Relaxed surfaces of La5Ge6 (Cmmm)

Miller indices refer to the conventional cell with roughly a = 4.1 Å, b = 30.2 Å, c = 4.6 Å. A slab's termination, or an adsorbate's site, needn't be the most stable one. Unless it was free, the lattice is the bulk crystal's, which may come from another functional.

A (010) slab (6 Ge and 5 La atoms, net moment 0.3 μB), relaxed in r2SCAN with the first 3 atoms held:
11
Lattice="4.1394 0 0 0 4.6028 0 0 0 28.1874" pbc="T T F"
La 0 0 13.561
Ge 2.07 2.301 14.13
Ge 0 2.301 15.717
La 0 2.301 7.888
Ge 2.07 0 8.523
Ge 0 0 10.263
La 2.07 2.301 10.982
La 2.07 0 16.977
Ge 0 2.301 18.241
Ge 2.07 2.301 19.839
La 0 0 20.307

A (131) slab (24 Ge and 20 La atoms, net moment 3.7 μB), relaxed in r2SCAN:
44
Lattice="6.1903 0 0 -2.0384 15.8003 0 0 0 25.7578" pbc="T T F"
Ge 0.653 5.577 7.864
La 3.586 6.372 8.028
Ge -1.102 11.522 8.059
Ge 5.56 1.445 8.214
La 1.973 12.235 8.206
La 2.197 2.689 8.635
Ge 5.142 3.871 8.591
La 0.44 8.776 8.795
Ge 1.797 15.531 8.808
Ge 3.543 9.595 8.875
La -1.217 14.716 8.913
Ge 3.89 4.939 10.801
Ge 2.139 10.743 10.937
Ge 2.592 0.568 11.025
La 0.746 5.539 10.97
La -0.947 11.464 11.154
La 5.55 1.789 11.444
Ge 2.431 2.981 11.742
La 3.844 7.962 11.667
La 2.164 13.882 11.83
Ge 0.761 8.639 11.857
Ge -0.955 14.492 11.979
Ge 1.03 4.006 13.778
La 4.102 4.616 13.928
Ge -0.686 9.859 13.901
Ge 3.835 15.517 14.015
La 2.421 10.537 14.091
La 2.754 0.909 14.314
La 1.022 7.035 14.604
Ge 5.712 2.13 14.733
Ge 4.126 7.755 14.821
La -0.671 12.959 14.787
Ge 2.375 13.56 14.957
La 1.292 3.782 16.845
Ge 4.468 2.968 16.95
Ge 2.722 8.903 16.883
La -0.365 9.722 16.963
La 6.107 0.009 17.122
Ge 1.123 14.627 17.166
Ge 2.744 1.253 17.544
La 4.292 6.263 17.552
Ge 1.177 6.976 17.699
La 2.679 12.126 17.729
Ge -0.578 12.921 17.894

A (111) slab (24 Ge and 20 La atoms, net moment 3.6 μB), relaxed in r2SCAN:
44
Lattice="6.1903 0 0 1.384 15.1889 0 0 0 27.3136" pbc="T T F"
Ge 1.281 3.122 7.989
La 4.244 3.876 7.974
La 1.213 6.314 8.239
Ge 4.351 7.024 8.369
Ge 5.798 1.527 9.011
Ge 1.395 14.273 9.027
La 2.839 0.382 9.255
Ge 2.827 8.551 9.801
La 5.908 9.348 9.949
Ge 5.869 12.7 9.937
La 2.845 11.935 10.165
Ge 4.527 2.9 10.988
La 1.377 3.572 11.065
La 4.512 6.018 11.303
Ge 1.427 6.8 11.307
Ge 4.623 13.918 11.956
La 0.003 0.004 12.155
Ge 3.058 1.215 12.289
Ge 6.259 8.445 12.87
La 3.152 9.08 12.977
La 6.255 11.64 13.187
Ge 3.135 12.208 13.201
Ge 1.671 2.669 14.113
La 4.742 3.237 14.127
La 1.655 5.797 14.336
Ge 4.738 6.432 14.443
Ge 1.748 13.662 15.025
La 4.803 14.873 15.159
Ge 0.184 0.959 15.358
Ge 3.38 8.077 16.006
La 6.485 8.86 16.01
La 3.429 11.305 16.248
Ge 6.47 11.977 16.326
La 1.962 2.942 17.148
Ge 5.128 2.177 17.377
La 5.089 5.529 17.365
Ge 1.979 6.326 17.513
La 1.967 14.496 18.059
Ge 3.411 0.604 18.286
Ge 5.199 13.35 18.302
Ge 6.645 7.854 18.944
La 3.593 8.563 19.075
La 6.753 11.001 19.339
Ge 3.525 11.755 19.324

A (101) slab (42 Ge and 35 La atoms, net moment 2.6 μB), relaxed in r2SCAN:
77
Lattice="6.1903 0 0 0 30.2216 0 0 0 24.8734" pbc="T T F"
La 0.098 11.654 7.842
La 0.098 18.568 7.842
Ge 3.363 1.226 7.885
La 3.251 9.165 7.913
Ge 3.324 12.393 7.91
Ge 3.324 17.829 7.91
La 3.251 21.057 7.913
Ge 3.363 28.996 7.885
Ge 0.191 8.424 7.952
Ge 0.191 21.798 7.952
La 0.22 0 8.096
Ge 1.755 2.675 9.163
Ge 1.688 13.84 9.223
Ge 1.688 16.382 9.223
Ge 1.755 27.547 9.163
Ge 4.849 6.777 9.272
Ge 4.849 23.445 9.272
La 4.867 3.433 9.386
La 1.744 5.987 9.394
La 4.806 15.111 9.414
La 1.744 24.234 9.394
La 4.867 26.789 9.386
La 3.45 0 10.947
Ge 0.383 1.261 10.93
Ge 3.453 8.409 10.902
La 0.351 9.189 10.934
La 3.444 11.66 10.917
Ge 0.381 12.34 10.9
Ge 0.381 17.881 10.9
La 3.444 18.562 10.917
La 0.351 21.033 10.934
Ge 3.453 21.813 10.902
Ge 0.383 28.961 10.93
Ge 5.134 2.894 12.437
La 2.038 3.444 12.437
La 5.134 5.983 12.437
Ge 2.038 6.649 12.437
Ge 5.134 13.867 12.437
La 2.038 15.111 12.437
Ge 5.134 16.355 12.437
Ge 2.038 23.572 12.437
La 5.134 24.238 12.437
La 2.038 26.777 12.437
Ge 5.134 27.328 12.437
La 0.626 0 13.927
Ge 3.694 1.261 13.943
La 3.726 9.189 13.939
La 3.726 21.033 13.939
Ge 3.694 28.961 13.943
Ge 0.624 8.409 13.972
La 0.633 11.66 13.957
Ge 3.696 12.34 13.973
Ge 3.696 17.881 13.973
La 0.633 18.562 13.957
Ge 0.624 21.813 13.972
La 5.4 3.433 15.487
La 2.333 5.987 15.48
La 5.462 15.111 15.459
La 2.333 24.234 15.48
La 5.4 26.789 15.487
Ge 5.419 6.777 15.601
Ge 5.419 23.445 15.601
Ge 2.322 2.675 15.71
Ge 2.389 13.84 15.65
Ge 2.389 16.382 15.65
Ge 2.322 27.547 15.71
La 3.857 0 16.778
Ge 3.886 8.424 16.922
Ge 3.886 21.798 16.922
Ge 0.714 1.226 16.988
La 0.826 9.165 16.961
La 3.979 11.654 17.032
Ge 0.753 12.393 16.963
Ge 0.753 17.829 16.963
La 3.979 18.568 17.032
La 0.826 21.057 16.961
Ge 0.714 28.996 16.988
